Relaxed structures: P-3m1 Ge2Sb2Te5(0001) on Fm-3m PbSe(111)

2 cells of Ge2Sb2Te5(0001) on 2 of PbSe(111), with [11-20] along [1-10]; the film is strained by +2.4% and +2.4% in the plane and −2.2% along its normal. The learned potential PET-MAD placed the film on the substrate, for up to three pairs of terminations. DFT then relaxed up to 6 Å on each side of the interface, with the rest of the substrate held and the rest of the film rigid, and the same atoms of each slab alone.

The strained slab of P-3m1 Ge2Sb2Te5(0001) alone (8 Ge, 8 Sb and 20 Te atoms), relaxed in r2SCAN+rVV10:
36
Lattice="-2.1726 3.763 0 -6.5178 -3.763 0 0 0 44.8" pbc="T T F"
Te -6.568 -1.271 6.978
Te -2.223 -1.27 6.977
Sb -4.4 -2.519 8.635
Sb -2.225 1.245 8.637
Te -4.4 -0.017 10.608
Te -0.053 -0.016 10.609
Ge -6.58 -1.265 12.242
Ge -2.235 -1.265 12.242
Te -4.402 -2.524 13.931
Te -2.229 1.239 13.931
Ge -4.409 -0.011 15.624
Ge -0.064 -0.011 15.624
Te -6.576 -1.269 17.248
Te -2.231 -1.269 17.248
Sb -4.41 -2.521 19.231
Sb -2.237 1.242 19.231
Te -4.404 -0.014 20.884
Te -0.059 -0.014 20.884
Te -6.575 -1.272 23.909
Te -2.23 -1.272 23.909
Sb -4.407 -2.52 25.568
Sb -2.234 1.243 25.568
Te -4.402 -0.017 27.553
Te -0.056 -0.017 27.553
Ge -6.58 -1.265 29.182
Ge -2.235 -1.265 29.182
Te -4.402 -2.524 30.871
Te -2.229 1.239 30.871
Ge -4.409 -0.011 32.564
Ge -0.064 -0.011 32.564
Te -6.573 -1.269 34.195
Te -2.228 -1.269 34.195
Sb -4.407 -2.516 36.167
Sb -2.234 1.247 36.167
Te -4.399 -0.016 37.823
Te -0.054 -0.016 37.823
